Relaxed surfaces of SbTa3 (P4/nmm)

Miller indices refer to the conventional cell with roughly a = 3.3 Å, c = 13.8 Å. A slab's termination, or an adsorbate's site, needn't be the most stable one. Unless it was free, the lattice is the bulk crystal's, which may come from another functional.

A (001) slab (2 Sb and 6 Ta atoms), relaxed in r2SCAN:
8
Lattice="3.4232 0 0 0 3.4232 0 0 0 25.8059" pbc="T T F"
Sb 2.567 2.567 7.454
Ta 0.856 0.856 8.99
Ta 2.567 2.567 10.516
Ta 0.856 0.856 12.104
Ta 2.567 2.567 13.702
Ta 0.856 0.856 15.29
Ta 2.567 2.567 16.816
Sb 0.856 0.856 18.352
